Relaxed point defects in Mg2SeS (P-4m2)

Each is one defect in a periodic cell, named by the atoms that it adds and removes. Nearby atoms may have rearranged, and its site needn't be the most stable one. Unless it was free, the lattice is the bulk crystal's, which may come from another functional.

One interstitial Ni atom (Mg24NiS12Se12, charge +2, atomic moments summing to 1.8 μB), relaxed in r2SCAN:
49
Lattice="-4.1056 -8.2113 -5.7972 4.1056 -8.2113 5.7972 -8.2113 4.1056 5.7972" pbc="T T T"
S -2.043 -10.278 -2.871
S -6.318 -6.158 -2.785
Mg -2.061 -4.085 -1.585
Mg -2.055 -12.342 -1.511
Mg -6.187 -8.253 -1.463
Mg -2.064 -8.222 -1.54
Mg -6.213 -4.043 -1.513
Se -4.118 -4.1 -0.074
Se -4.078 -12.311 0.05
Se -4.104 -8.201 0.01
Se -0.031 -4.103 -0.027
Se -8.381 -3.966 -0.016
Se -8.193 -8.201 0.105
Mg -4.087 -10.248 1.544
Mg 0.036 -10.245 1.507
Mg -0.034 -6.158 1.521
Mg -8.26 -6.096 1.528
Mg -4.061 -6.113 1.472
Mg -4.008 -2.077 1.493
Mg 0.042 -2.066 1.528
Mg -0.235 -14.358 1.692
Mg -7.993 -2.045 1.681
S -10.268 -2.052 2.693
S -6.151 -5.986 2.802
S -2.027 -10.275 2.859
S -2.072 -6.157 2.92
S 2.02 -6.149 2.905
S -1.996 -2.039 2.895
S -6 -2.057 2.96
S -6.164 -10.27 3.111
Mg -6.208 -12.559 4.094
Mg -6.172 -7.976 4.083
Mg -2.032 -8.239 4.226
Mg 2.049 -8.184 4.248
Mg -2.003 -4.094 4.276
Mg -6.083 -4.068 4.353
Mg -6.118 -0.052 4.363
Se -4.223 -8.357 5.747
Se -8.113 -12.194 5.803
Ni -6.169 -10.265 5.752
Se -8.08 -8.328 5.794
Se 0.009 -8.245 5.768
Se -8.208 -4.1 5.763
Se -4.026 -4.116 5.86
Mg -4.159 -6.222 7.275
Mg -0.037 -6.207 7.273
Mg -4.135 -2.064 7.391
S -2.096 -6.34 8.614
S -6.145 -6.136 8.681

One interstitial Ni atom (Mg24NiS12Se12, charge +4, atomic moments summing to 3.1 μB), relaxed in r2SCAN:
49
Lattice="-4.1056 -8.2113 -5.7972 4.1056 -8.2113 5.7972 -8.2113 4.1056 5.7972" pbc="T T T"
S -2.063 -10.299 -2.895
S -6.338 -6.161 -2.794
Mg -2.062 -8.213 -1.661
Mg -2.017 -4.097 -1.671
Mg -2.069 -12.339 -1.523
Mg -6.218 -8.261 -1.537
Mg -6.266 -4.047 -1.533
Se -4.098 -4.097 -0.139
Se -4.105 -8.202 -0.006
Se -0.044 -8.207 -0.028
Se -8.396 -3.971 -0.029
Se -8.175 -8.215 0.129
Mg 0.003 -10.28 1.513
Mg -0.04 -6.16 1.549
Mg -8.278 -6.068 1.519
Mg -4.08 -6.087 1.524
Mg -4.011 -2.083 1.524
Mg 0.037 -2.062 1.499
Mg -4.149 -10.263 1.633
Mg -7.99 -2.039 1.64
Mg -0.266 -14.36 1.67
S -10.278 -2.052 2.636
S -2.055 -10.284 2.848
S -6.173 -5.98 2.786
S -2.091 -6.163 2.915
S 1.988 -6.153 2.92
S -6.006 -2.059 2.931
S -1.996 -2.052 2.87
S -6.2 -10.268 3.128
Mg -6.233 -12.566 4.101
Mg -6.215 -7.966 4.083
Mg -2.097 -8.252 4.206
Mg 2.071 -8.205 4.228
Mg -2.066 -4.1 4.229
Mg -6.115 -4.06 4.304
Mg -6.102 -0.061 4.32
Se -4.255 -8.353 5.724
Se -0.015 -8.256 5.72
Se -8.138 -12.201 5.799
Ni -6.187 -10.262 5.764
Se -8.119 -8.328 5.786
Se -0.041 -4.095 5.838
Se -8.227 -0.024 5.759
Se -4.075 -4.104 5.878
Mg -4.179 -6.25 7.265
Mg -0.071 -6.229 7.319
Mg -4.158 -2.068 7.448
S -2.127 -6.345 8.611
S -6.166 -6.134 8.653

One interstitial Ni atom (Mg24NiS12Se12, charge +1, atomic moments summing to 1 μB), loosely relaxed in r2SCAN:
49
Lattice="-4.1056 -8.2113 -5.7972 4.1056 -8.2113 5.7972 -8.2113 4.1056 5.7972" pbc="T T T"
S -2.088 -10.158 -2.924
S -2.107 -6.258 -2.921
S -6.245 -6.156 -2.865
Mg -2.086 -12.308 -1.492
Mg -6.211 -8.216 -1.502
Mg -6.204 -4.103 -1.517
Mg -2.116 -4.112 -1.48
Mg -2.091 -8.208 -1.355
Se -0.005 -16.415 0.003
Se -0.038 -12.3 0.021
Se -4.178 -8.201 0.047
Se -8.302 -4.11 0.04
Se -4.171 -4.127 0.019
Se -0.049 -4.119 0.008
Se -0.012 -8.21 0.068
Mg -4.145 -10.259 1.549
Ni -10.393 -4.102 1.53
Mg -4.148 -2.058 1.532
Mg -0.119 -2.089 1.544
Mg -0.136 -14.329 1.551
Mg -0.044 -10.269 1.574
Mg -8.164 -6.192 1.563
Mg -4.136 -6.158 1.575
Mg -0.037 -6.147 1.568
Mg -8.18 -2.027 1.566
S -2.103 -10.266 2.933
S 2.023 -10.295 2.928
S -6.194 -10.247 2.916
S -2.084 -6.154 2.932
S 2.03 -6.129 2.924
S -6.174 -2.059 2.942
S -2.115 -2.056 2.929
S -6.174 -6.156 2.961
Mg -6.191 -12.323 4.19
Mg 1.988 -8.21 4.243
Mg -6.178 -8.219 4.315
Mg -2.083 -8.207 4.298
Mg -6.183 -4.102 4.325
Mg -2.104 -4.108 4.307
Mg -6.188 0.006 4.296
Se -4.13 -8.226 5.832
Se -0.014 -8.219 5.804
Se -4.138 -4.106 5.843
Se -0.03 -4.081 5.8
Se -4.148 0.009 5.827
Mg -4.143 -6.168 7.334
Mg -0.049 -6.154 7.301
Mg -4.134 -2.046 7.335
S -2.085 -6.177 8.694

One interstitial Ni atom (Mg24NiS12Se12, charge +3, atomic moments summing to 2.4 μB), relaxed in r2SCAN:
49
Lattice="-4.1056 -8.2113 -5.7972 4.1056 -8.2113 5.7972 -8.2113 4.1056 5.7972" pbc="T T T"
S -2.043 -10.276 -2.868
S -6.313 -6.156 -2.783
Mg -2.031 -8.207 -1.567
Mg -2.03 -4.093 -1.608
Mg -2.017 -12.343 -1.526
Mg -6.214 -8.251 -1.469
Mg -6.256 -4.04 -1.522
Se -4.122 -4.095 -0.103
Se -4.067 -12.304 0.029
Se -4.099 -8.196 -0.014
Se -0.035 -4.107 -0.021
Se -8.391 -3.966 -0.017
Se -8.196 -8.201 0.108
Mg 0.039 -10.248 1.505
Mg -0.018 -6.162 1.529
Mg -8.268 -6.091 1.524
Mg -4.056 -6.103 1.531
Mg 0.051 -2.062 1.531
Mg -4.114 -10.248 1.602
Mg -4.011 -2.076 1.553
Mg -0.229 -14.357 1.694
Mg -7.994 -2.043 1.675
S -10.265 -2.05 2.691
S -2.029 -10.279 2.85
S -6.155 -5.978 2.795
S -2.057 -6.16 2.924
S 2.026 -6.153 2.905
S -1.988 -2.037 2.898
S -6.007 -2.055 2.964
S -6.173 -10.269 3.112
Mg -6.218 -12.565 4.097
Mg -6.181 -7.968 4.083
Mg -2.064 -8.25 4.216
Mg 2.086 -8.193 4.234
Mg -2.018 -4.094 4.271
Mg -6.082 -4.068 4.361
Mg -6.123 -0.049 4.373
Ni -6.165 -10.261 5.743
Se -4.228 -8.358 5.738
Se 0.01 -8.253 5.74
Se -8.114 -12.195 5.809
Se -8.075 -8.329 5.796
Se -8.206 -4.097 5.762
Se -4.022 -4.116 5.855
Mg -4.164 -6.227 7.266
Mg -0.041 -6.213 7.318
Mg -4.133 -2.069 7.388
S -2.105 -6.345 8.612
S -6.146 -6.139 8.676

One interstitial Ni atom (Mg48NiS24Se24), loosely relaxed in r2SCAN:
97
Lattice="8.2113 0 -11.5945 4.1056 12.3169 -5.7972 8.2113 4.1056 11.5945" pbc="T T T"
S 10.257 6.148 -14.484
Mg 10.255 8.2 -13.112
Mg 10.276 12.31 -13.116
Mg 14.344 12.312 -13.025
Se 8.2 4.073 -11.58
Se 8.209 8.193 -11.587
Se 12.32 8.216 -11.605
Se 8.211 12.31 -11.595
Se 12.292 12.312 -11.542
Mg 8.202 6.136 -10.068
Mg 12.317 6.152 -10.083
Mg 12.309 10.249 -10.054
Mg 8.206 10.252 -10.074
Mg 16.423 14.371 -10.057
Mg 8.167 2.028 -10.039
S 10.267 1.998 -8.731
S 10.264 6.142 -8.706
S 6.153 6.154 -8.687
S 10.254 10.238 -8.691
S 14.367 10.254 -8.691
Mg 10.255 4.072 -7.35
Mg 6.174 12.31 -7.355
Mg 6.15 4.103 -7.314
Mg 6.15 8.208 -7.308
Mg 10.257 8.187 -7.313
Mg 14.366 8.203 -7.316
Mg 10.282 12.311 -7.346
Mg 14.366 12.311 -7.322
Se 4.104 4.107 -5.787
Se 8.214 4.092 -5.806
Se 12.301 4.086 -5.811
Se 4.097 8.227 -5.781
Se 8.206 8.215 -5.794
Se 12.315 8.201 -5.793
Se 4.15 12.308 -5.8
Se 8.213 12.312 -5.826
Se 12.314 12.311 -5.798
Se 16.417 12.311 -5.797
Mg 4.1 2.05 -4.275
Mg 8.203 2.059 -4.255
Mg 12.307 6.142 -4.28
Mg 4.096 6.164 -4.27
Mg 8.214 6.157 -4.285
Mg 8.226 10.279 -4.28
Mg 12.315 10.258 -4.274
Mg 16.419 10.26 -4.27
Mg 12.309 14.366 -4.275
Mg 16.403 14.36 -4.27
Mg 4.061 10.271 -4.244
Ni 5.924 12.314 -3.97
S 6.148 2.068 -2.892
S 10.262 2.053 -2.892
S 6.159 6.165 -2.91
S 10.26 6.154 -2.897
S 14.362 6.151 -2.899
S 6.162 10.311 -2.936
S 10.266 10.266 -2.898
S 14.367 10.258 -2.896
S 10.262 14.36 -2.898
S 14.356 14.366 -2.894
S 18.441 14.358 -2.885
Mg 6.15 8.236 -1.555
Mg 2.042 4.095 -1.51
Mg 6.153 4.12 -1.516
Mg 10.269 4.105 -1.518
Mg 14.373 4.104 -1.519
Mg 10.259 8.212 -1.527
Mg 14.365 8.205 -1.518
Mg 10.25 12.313 -1.52
Mg 14.367 12.311 -1.518
Se 4.1 4.092 0.002
Se 8.214 4.104 0
Se 12.326 4.101 0.009
Se 8.196 8.223 -0.015
Se 12.308 8.206 0.002
Se 8.211 12.315 0.026
Se 12.309 12.308 0
Mg 4.117 2.03 1.516
Mg 8.195 6.164 1.513
Mg 12.295 6.158 1.529
Mg 8.21 10.257 1.534
Mg 12.313 10.258 1.528
Mg 12.313 14.361 1.523
S 6.15 6.155 2.899
S 10.242 6.155 2.899
S 14.333 6.156 2.913
S 10.263 10.253 2.907
S 10.267 14.368 2.909
S 14.366 14.355 2.895
Mg 6.151 4.098 4.269
Mg 10.255 4.103 4.279
Mg 10.263 8.203 4.283
Mg 10.263 12.309 4.279
Se 8.199 4.1 5.8
Se 8.207 8.207 5.8
Mg 8.204 6.154 7.32
S 10.258 6.161 8.692

One interstitial O atom (Mg24OS12Se12, charge -2), relaxed in r2SCAN:
49
Lattice="-4.1056 -8.2113 -5.7972 4.1056 -8.2113 5.7972 -8.2113 4.1056 5.7972" pbc="T T T"
Mg -4.056 -6.585 -4.008
O -4.033 -8.221 -2.909
S -6.269 -6.041 -2.925
Mg -5.676 -8.217 -1.811
Mg -2.411 -8.212 -1.796
Mg -1.962 -12.397 -1.516
Mg -6.151 -4.102 -1.519
Mg -1.955 -4.011 -1.471
Se -7.995 -8.225 -0.153
Se -0.148 -8.203 -0.086
Se -4.089 -12.3 -0.035
Se -8.213 -4.091 0.008
Se -4.093 -4.114 -0.005
Se 0.028 -12.507 0.089
Se -4.065 -8.191 0.237
Mg -0.035 -10.311 1.393
Mg -0.012 -6.102 1.398
Mg -8.112 -6.24 1.451
Mg -4.116 -2.059 1.512
Mg -8.171 -2.012 1.52
Mg -4.072 -10.286 1.557
Mg -4.074 -6.118 1.603
Mg 0.07 -1.642 1.786
S -6.145 -10.274 2.874
S -2.013 -10.278 2.904
S -10.045 -6.318 2.895
S -6.133 -6.15 2.949
S -1.99 -6.141 2.909
S -2.145 -2.178 2.868
S -6.143 -2.029 2.912
S -10.096 -1.878 2.933
Mg 2.035 -8.198 4.133
Mg -6.135 -12.342 4.21
Mg -2.014 -8.209 4.217
Mg -6.197 -8.241 4.299
Mg -6.248 -4.086 4.297
Mg -2.062 -4.109 4.278
Mg -6.09 0.03 4.33
Se -4.063 -8.204 5.734
Se 0.028 -8.218 5.752
Se -4.138 -4.123 5.791
Se -8.13 0.187 5.874
Mg -4.065 -2 7.234
Mg -4.125 -6.176 7.305
Mg -0.004 -6.152 7.27
S -6.206 -6.155 8.609
S -2.05 -6.185 8.633
S -6.157 -2.05 8.575
Se -4.125 -4.114 11.336

One interstitial O atom (Mg24OS12Se12, charge -1, atomic moments summing to 0.6 μB), relaxed in r2SCAN:
49
Lattice="-4.1056 -8.2113 -5.7972 4.1056 -8.2113 5.7972 -8.2113 4.1056 5.7972" pbc="T T T"
Mg -4.047 -6.554 -3.953
O -4.023 -8.232 -2.912
S -6.267 -6.039 -2.927
Mg -5.702 -8.228 -1.852
Mg -2.379 -8.218 -1.823
Mg -1.977 -12.412 -1.517
Mg -6.151 -4.106 -1.503
Mg -1.968 -3.995 -1.475
Se -7.978 -8.228 -0.155
Se -0.197 -8.186 -0.056
Se -8.209 -4.1 0.026
Se -4.086 -4.126 -0.005
Se 0.026 -12.522 0.078
Se -4.143 -8.198 0.241
Mg -0.038 -10.322 1.422
Mg -0.026 -6.055 1.42
Mg -8.098 -6.248 1.452
Mg -4.129 -2.073 1.513
Mg -8.168 -2.009 1.521
Mg -4.052 -10.324 1.564
Mg -4.081 -6.098 1.626
Mg 0.087 -1.687 1.846
S -6.144 -10.278 2.87
S -2.011 -10.284 2.912
S -10.03 -6.326 2.907
S -1.995 -6.138 2.909
S -2.144 -2.19 2.856
S -6.149 -2.031 2.922
S -6.143 -6.16 2.963
S -10.089 -1.876 2.952
Mg 1.996 -8.203 4.109
Mg -6.07 -12.363 4.184
Mg -2.008 -8.209 4.223
Mg -6.176 -8.25 4.301
Mg -6.28 -4.088 4.294
Mg -2.093 -4.111 4.289
Mg -6.055 0.04 4.296
Se -4.056 -8.214 5.736
Se 0.007 -4.091 5.746
Se 0.036 -8.233 5.757
Se -4.173 -4.125 5.786
Se -8.111 0.265 5.852
Mg 0.006 -6.154 7.247
Mg -4.061 -2.013 7.223
Mg -4.118 -6.179 7.287
S -6.196 -6.156 8.601
S -2.04 -6.184 8.615
S -6.154 -2.047 8.563
Se -4.105 -4.012 11.309

One interstitial O atom (Mg24OS12Se12, charge +1, atomic moments summing to 0.7 μB), loosely relaxed in r2SCAN:
49
Lattice="-4.1056 -8.2113 -5.7972 4.1056 -8.2113 5.7972 -8.2113 4.1056 5.7972" pbc="T T T"
O -4.052 -8.187 -4.656
Mg -4.057 -6.354 -3.842
S -1.974 -10.275 -2.773
S -6.219 -6.147 -2.784
S -1.934 -6.131 -2.715
Mg -2.035 -12.388 -1.528
Mg -6.19 -8.219 -1.447
Mg -1.953 -8.227 -1.42
Mg -6.172 -4.095 -1.425
Mg -2.026 -4.055 -1.395
Se -4.061 -12.355 -0.005
Se -8.23 -8.178 0.036
Se -4.074 -8.179 -0.016
Se -8.245 -4.091 0.09
Se -4.112 -4.103 0.068
Se 0.031 -3.874 0.091
Mg -4.023 -10.255 1.438
Mg 0.005 -10.405 1.538
Mg -0.013 -6.073 1.452
Mg -8.195 -6.171 1.587
Mg -4.099 -6.173 1.566
Mg -4.104 -2.065 1.599
Mg -8.185 -2.024 1.592
Mg 0.043 -1.87 1.735
S -6.088 -10.231 2.78
S -2.031 -10.318 2.902
S -2.013 -6.179 2.887
S -6.149 -6.184 2.953
S -6.153 -2.037 2.975
S -2.066 -2.041 2.974
Mg 1.771 -8.208 4.024
Mg -5.869 -12.279 4.066
Mg -6.095 -8.265 4.262
Mg -2.029 -8.235 4.253
Mg -6.133 -4.12 4.304
Mg -2.011 -4.134 4.267
Mg -6.164 0.035 4.318
Se -8.217 -11.789 5.207
Se -8.17 -8.558 5.834
Se 0.019 -8.253 5.815
Se -4.067 -8.247 5.795
Se -4.06 -4.138 5.784
Se -8.139 -4.174 5.896
Mg -4.067 -2.063 7.238
Mg -4.076 -6.18 7.289
Mg 0.038 -6.184 7.31
S -6.146 -2.034 8.584
S -6.14 -6.224 8.669
S -2.031 -6.167 8.675

One interstitial O atom (Mg48OS24Se24), loosely relaxed in r2SCAN:
97
Lattice="8.2113 0 -11.5945 4.1056 12.3169 -5.7972 8.2113 4.1056 11.5945" pbc="T T T"
O 12.313 12.316 -16.111
Mg 10.262 8.181 -13.112
Mg 10.253 12.323 -13.141
Mg 14.387 12.316 -13.141
Se 12.318 8.215 -11.59
Se 12.322 12.325 -11.629
Se 8.218 3.995 -11.537
Mg 8.201 6.103 -10.077
Mg 12.31 6.16 -10.074
Mg 8.247 10.238 -10.134
Mg 12.326 10.283 -10.092
Mg 16.392 14.35 -10.133
Mg 8.211 1.919 -9.941
S 10.311 2.084 -8.657
S 6.154 6.188 -8.689
S 10.257 6.168 -8.704
S 10.269 10.289 -8.718
S 14.378 10.276 -8.714
Mg 6.392 12.315 -7.483
Mg 10.25 8.233 -7.357
Mg 6.151 4.147 -7.313
Mg 10.264 4.134 -7.313
Mg 6.145 8.244 -7.31
Mg 14.373 8.219 -7.348
Mg 10.287 12.329 -7.324
Mg 14.383 12.323 -7.338
Se 4.111 0.014 -5.803
Se 8.208 4.126 -5.793
Se 12.316 4.124 -5.8
Se 8.216 8.225 -5.812
Se 12.309 8.245 -5.844
Se 4.104 8.36 -5.755
Se 8.242 12.326 -5.77
Se 12.337 12.323 -5.803
Se 16.431 12.313 -5.811
Mg 4.136 2.103 -4.328
Mg 8.209 2.054 -4.297
Mg 4.098 6.248 -4.281
Mg 8.2 6.18 -4.277
Mg 12.285 6.203 -4.329
Mg 8.23 10.25 -4.26
Mg 12.34 10.265 -4.28
Mg 16.431 10.26 -4.284
Mg 16.417 14.347 -4.27
Mg 12.324 14.377 -4.281
Mg 4.107 10.41 -4.14
S 14.338 6.19 -2.974
S 6.161 2.059 -2.912
S 10.263 2.059 -2.919
S 6.153 6.178 -2.902
S 10.262 6.168 -2.911
S 6.213 10.238 -2.865
S 14.388 10.239 -2.899
S 10.29 10.262 -2.905
S 18.425 14.34 -2.859
S 14.368 14.365 -2.898
Mg 14.144 4.103 -1.69
Mg 2.038 4.086 -1.51
Mg 6.149 4.117 -1.544
Mg 10.241 4.11 -1.542
Mg 6.177 8.205 -1.495
Mg 10.276 8.214 -1.525
Mg 14.401 8.184 -1.506
Mg 10.28 12.318 -1.539
Mg 14.38 12.3 -1.537
Se 4.108 4.111 -0.009
Se 8.2 4.105 -0.015
Se 12.285 4.105 0.014
Se 8.238 8.205 0.016
Se 12.329 8.214 -0.007
Se 8.224 12.294 -0.027
Se 12.328 12.308 -0.019
Se 16.424 12.263 -0.007
Mg 4.115 2.084 1.539
Mg 8.213 6.148 1.523
Mg 12.312 6.179 1.528
Mg 8.233 10.267 1.525
Mg 12.326 10.267 1.518
Mg 12.321 14.362 1.496
S 10.229 14.342 2.824
S 14.413 14.345 2.824
S 6.174 2.063 2.896
S 6.156 6.155 2.889
S 10.261 6.158 2.901
S 14.32 6.198 2.94
S 10.283 10.282 2.905
Mg 6.157 4.112 4.273
Mg 10.274 4.104 4.27
Mg 10.273 8.222 4.264
Mg 10.285 12.343 4.28
Se 8.215 4.102 5.784
Se 8.211 8.219 5.77
Se 12.314 8.289 5.797
Mg 8.214 6.166 7.284
S 10.297 6.191 8.625
S 10.262 10.247 8.696
Se 8.214 4.211 11.031

One interstitial O atom (Mg48OS24Se24, charge +2), relaxed in r2SCAN:
97
Lattice="8.2113 0 -11.5945 4.1056 12.3169 -5.7972 8.2113 4.1056 11.5945" pbc="T T T"
O 12.289 12.374 -16.409
Mg 10.277 8.199 -13.129
Mg 10.186 12.277 -13.031
Mg 14.456 12.273 -13.023
Se 12.311 8.224 -11.613
Se 12.315 12.336 -11.627
Mg 12.32 6.167 -10.119
Mg 8.198 10.234 -10.125
Mg 12.304 10.28 -10.098
Mg 16.4 14.351 -10.084
Mg 8.188 6.55 -9.712
Mg 8.195 1.714 -9.503
S 10.292 6.14 -8.674
S 10.227 10.271 -8.739
S 14.35 10.284 -8.735
S 10.362 2.034 -8.575
Mg 6.497 12.363 -7.654
Mg 14.343 8.223 -7.394
Mg 10.271 4.104 -7.252
Mg 10.27 8.258 -7.325
Mg 10.275 12.317 -7.341
Mg 14.358 12.316 -7.343
Mg 6.132 4.152 -7.237
Mg 6.085 8.264 -7.244
Se 8.205 4.121 -5.775
Se 12.334 4.079 -5.804
Se 8.196 8.207 -5.831
Se 12.31 8.26 -5.849
Se 8.186 12.312 -5.818
Se 12.311 12.314 -5.816
Se 16.402 12.326 -5.808
Mg 4.192 2.114 -4.413
Mg 12.19 6.188 -4.413
Mg 8.216 2.053 -4.27
Mg 8.184 6.18 -4.259
Mg 4.071 6.288 -4.259
Mg 8.212 10.245 -4.286
Mg 12.317 10.275 -4.286
Mg 16.403 10.262 -4.312
Mg 12.311 14.366 -4.303
Mg 16.417 14.361 -4.286
Mg 4.094 10.459 -4.155
S 14.303 6.174 -3.142
S 6.143 2.056 -2.92
S 10.266 2.066 -2.898
S 6.126 6.19 -2.903
S 10.252 6.172 -2.903
S 14.384 10.209 -2.887
S 18.423 10.235 -2.879
S 6.183 10.294 -2.883
S 10.265 10.261 -2.919
S 14.368 14.347 -2.928
S 10.257 14.352 -2.938
S 18.436 14.387 -2.866
Mg 14.004 4.172 -1.831
Mg 2.169 3.998 -1.687
Mg 14.23 8.099 -1.671
Mg 6.14 4.12 -1.551
Mg 10.272 12.314 -1.555
Mg 14.342 12.298 -1.562
Mg 10.224 4.118 -1.525
Mg 6.17 8.229 -1.518
Mg 10.263 8.225 -1.524
Se 16.411 4.78 -0.69
Se 16.415 7.147 -0.252
Se 4.058 4.089 -0.024
Se 8.18 4.109 -0.014
Se 12.315 4.131 0.008
Se 8.224 8.222 0.002
Se 12.351 8.217 0.001
Se 16.408 12.244 -0.03
Se 8.286 12.297 0.04
Se 12.32 12.316 -0.031
Mg 4.109 2.048 1.509
Mg 8.193 6.161 1.506
Mg 12.288 6.18 1.538
Mg 8.222 10.252 1.547
Mg 12.288 10.294 1.5
Mg 12.293 14.374 1.458
S 6.131 6.151 2.863
S 10.245 6.169 2.886
S 10.281 10.301 2.904
S 14.343 14.344 2.856
S 10.268 14.377 2.878
S 14.252 6.169 3.047
S 14.302 10.294 2.954
Mg 6.13 4.091 4.212
Mg 10.236 4.094 4.212
Mg 10.262 8.234 4.238
Mg 10.245 12.34 4.289
Se 8.186 4.071 5.716
Se 8.186 8.263 5.708
Se 12.236 4.085 5.804
Se 12.277 8.344 5.804
Se 12.263 12.537 5.862
Mg 8.185 6.172 7.106
S 10.288 6.168 8.447

One interstitial Co atom (CoMg24S12Se12, charge +3, atomic moments summing to 2.1 μB), relaxed in r2SCAN:
49
Lattice="-4.1056 -8.2113 -5.7972 4.1056 -8.2113 5.7972 -8.2113 4.1056 5.7972" pbc="T T T"
S -2.025 -10.278 -2.815
S -6.357 -6.132 -2.753
Mg -2.027 -12.382 -1.539
Mg -6.189 -8.242 -1.457
Mg -2.058 -8.218 -1.486
Mg -2.08 -4.078 -1.519
Mg -6.233 -4.003 -1.52
Se -4.164 -4.075 -0.052
Se -4.038 -12.331 0.014
Se -4.111 -8.19 0.011
Se -0.032 -4.08 0.012
Se -8.472 -3.894 -0.024
Se -8.211 -8.165 0.09
Mg -4.075 -10.257 1.484
Mg 0.085 -10.248 1.545
Mg -0.034 -6.163 1.537
Mg -8.301 -6.084 1.537
Mg -4.066 -6.106 1.467
Mg -4.008 -2.067 1.516
Mg 0.079 -2.064 1.588
Mg -0.23 -14.345 1.812
Mg -8.013 -2.045 1.797
S -2.015 -10.285 2.813
S -6.177 -5.966 2.764
S -10.275 -2.046 2.804
S -2.078 -6.175 2.919
S -1.982 -2.024 2.897
S -6.152 -10.279 2.995
S -5.99 -2.049 2.994
Mg -6.24 -12.544 3.977
Mg -6.17 -8.002 3.955
Mg -2.017 -8.27 4.183
Mg 2.051 -8.161 4.239
Mg -6.078 -4.086 4.347
Mg -1.983 -4.101 4.254
Mg -6.139 -0.026 4.364
Co -6.182 -10.268 5.747
Se -4.285 -8.441 5.732
Se -8.049 -12.124 5.825
Se -7.984 -8.401 5.799
Se 0.007 -8.25 5.761
Se -4.012 -4.15 5.833
Se -8.184 -4.124 5.788
Mg -4.2 -6.241 7.263
Mg -0.039 -6.204 7.262
Mg -4.123 -2.069 7.323
S -2.122 -6.359 8.568
S -6.126 -6.139 8.728
S -6.158 -2.057 8.671

One interstitial Co atom (CoMg24S12Se12, charge +1, atomic moments summing to 1.9 μB), loosely relaxed in r2SCAN:
49
Lattice="-4.1056 -8.2113 -5.7972 4.1056 -8.2113 5.7972 -8.2113 4.1056 5.7972" pbc="T T T"
S -6.206 -6.148 -2.886
Mg -2.05 -12.313 -1.524
Mg -6.165 -8.215 -1.524
Mg -6.138 -4.096 -1.537
Mg -2.066 -4.109 -1.517
Mg -2.042 -8.212 -1.428
Se -4.098 -12.294 -0.021
Se -8.21 -8.203 0.002
Se -4.12 -8.204 0.006
Se -12.296 -4.104 0.02
Se -8.234 -4.107 0.025
Se -4.114 -4.126 -0.004
Mg -0.102 -14.286 1.523
Mg -4.102 -10.256 1.517
Mg -0.006 -10.258 1.544
Mg -8.135 -6.2 1.545
Mg -4.089 -6.165 1.54
Mg 0.005 -6.164 1.54
Co -10.29 -4.104 1.499
Mg -4.109 -2.06 1.509
Mg -0.09 -2.141 1.517
Mg -8.148 -2.014 1.547
S -10.278 -6.096 2.841
S -10.291 -2.114 2.847
S -6.152 -10.251 2.894
S -2.063 -10.264 2.91
S -6.131 -6.156 2.924
S -2.041 -6.157 2.906
S -6.136 -2.06 2.914
S -2.079 -2.058 2.906
Mg -6.143 -12.318 4.18
Mg 2.018 -8.209 4.227
Mg -6.134 -8.215 4.283
Mg -2.041 -8.205 4.278
Mg -6.139 -4.106 4.294
Mg -2.064 -4.112 4.282
Mg -6.139 0.004 4.267
Se -8.209 -8.177 5.78
Se -4.091 -8.221 5.804
Se 0.022 -8.215 5.793
Se -8.189 -4.108 5.819
Se -4.097 -4.107 5.815
Se -8.213 -0.037 5.768
Mg -4.107 -6.164 7.309
Mg -0.016 -6.146 7.284
Mg -4.092 -2.046 7.307
S -6.151 -6.178 8.7
S -2.053 -6.167 8.679
S -6.138 -2.033 8.694

One interstitial Co atom (CoMg24S12Se12, charge -1), loosely relaxed in r2SCAN:
49
Lattice="-4.1056 -8.2113 -5.7972 4.1056 -8.2113 5.7972 -8.2113 4.1056 5.7972" pbc="T T T"
S -2.071 -10.231 -2.902
S -6.185 -6.172 -2.922
S -2.063 -6.196 -2.912
Mg -2.058 -12.267 -1.565
Mg -2.033 -4.162 -1.569
Mg -6.098 -4.119 -1.582
Mg -6.14 -8.2 -1.52
Mg -2.107 -8.209 -1.454
Se -8.16 -4.105 -0.117
Se -0.028 -12.359 0.011
Se -8.218 -8.158 0.008
Se -4.084 -4.118 -0.01
Se -0.021 -4.059 0.026
Se -4.148 -8.205 0.086
Se -0.028 -8.191 0.055
Mg 0.013 -10.286 1.503
Mg -0.018 -6.116 1.539
Mg -8.266 -6.043 1.539
Mg -8.263 -2.163 1.527
Mg -4.134 -2.06 1.515
Mg -0.002 -14.456 1.556
Mg -4.118 -10.274 1.552
Mg -4.138 -6.14 1.562
Mg -0.031 -1.976 1.598
Co -10.472 -4.104 1.887
S -6.185 -10.263 2.892
S -2.035 -10.26 2.88
S -6.189 -6.139 2.922
S -2.072 -6.142 2.927
S 2.04 -6.147 2.905
S -2.116 -2.056 2.924
S -6.179 -2.041 2.892
Mg -6.14 -12.334 4.241
Mg -6.191 -8.215 4.28
Mg -2.064 -8.22 4.271
Mg 2.086 -8.22 4.259
Mg -6.231 -4.082 4.274
Mg -2.089 -4.091 4.3
Mg -6.179 0.009 4.292
Se -8.158 -12.338 5.759
Se -4.119 -8.259 5.792
Se 0.013 -8.222 5.775
Se -4.155 -4.1 5.808
Se -0.009 -4.095 5.791
Mg -4.122 -6.189 7.297
Mg -0.008 -6.164 7.298
Mg -4.131 -2.015 7.31
S -6.157 -6.179 8.688
S -2.063 -6.18 8.659
